Relaxed surfaces of SnMg2O4 (Cmmm)

Miller indices refer to the conventional cell with roughly a = 6.0 Å, b = 8.3 Å, c = 3.1 Å. A slab's termination, or an adsorbate's site, needn't be the most stable one. Unless it was free, the lattice is the bulk crystal's, which may come from another functional.

A (110) slab (12 Mg, 24 O and 6 Sn atoms), relaxed in r2SCAN:
42
Lattice="5.3083 0 0 0 6.1732 0 0 0 29.2027" pbc="T T F"
O 2.745 1.589 8.427
O 2.745 4.725 8.428
O 0.141 3.158 8.471
O 0.013 0.071 8.663
Mg 0.968 1.566 8.964
Sn 3.629 3.157 9.02
Mg 0.968 4.749 8.966
Mg 3.578 0.07 9.166
O 1.057 1.636 11.006
O 1.058 4.68 11.006
O 3.595 0.071 11.148
O 3.648 3.158 11.059
Sn 0.11 0.071 11.995
Sn 0.152 3.158 12.056
Mg 2.801 1.591 12.28
Mg 2.801 4.725 12.279
O 4.675 1.629 13.183
O 4.675 4.687 13.182
O 1.71 0.071 13.318
O 1.775 3.158 13.32
Mg 0.944 1.615 14.602
Mg 0.945 4.701 14.601
O 0.114 0.071 15.883
O 0.179 3.158 15.884
O 2.522 1.6 16.02
O 2.522 4.716 16.02
Mg 4.396 1.639 16.924
Mg 4.396 4.677 16.923
Sn 1.737 0.071 17.146
Sn 1.779 3.158 17.208
O 3.549 0.071 18.144
O 3.602 3.158 18.055
O 0.831 1.593 18.197
O 0.832 4.723 18.197
Mg 3.619 3.157 20.037
Sn 3.568 0.07 20.183
Mg 0.921 1.663 20.236
Mg 0.921 4.652 20.239
O 1.876 3.157 20.54
O 1.748 0.071 20.731
O 4.452 1.639 20.775
O 4.452 4.675 20.776

A (110) slab (6 Mg, 12 O and 3 Sn atoms), relaxed in r2SCAN with the first 7 atoms held:
21
Lattice="3.0866 0 0 0 5.3083 0 0 0 27.8846" pbc="T T F"
Mg 1.543 0.944 12.121
O 0 0.202 13.439
O 1.543 2.666 13.474
Sn 0 1.889 14.601
Mg 1.543 4.543 14.601
O 1.543 1.112 15.728
O 0 3.575 15.764
Mg 1.543 4.318 7.159
O 1.543 0.823 8.334
O 0 3.682 8.422
Sn 0 0.142 9.52
Mg 1.543 2.807 9.759
O 0 1.787 10.711
O 1.543 4.667 10.653
Mg 1.543 2.843 17.192
O 0 2.073 18.338
O 1.543 4.392 18.539
Mg 1.543 0.977 19.49
Sn 0 3.608 19.808
O 0 0.17 20.454
O 1.543 2.666 20.667
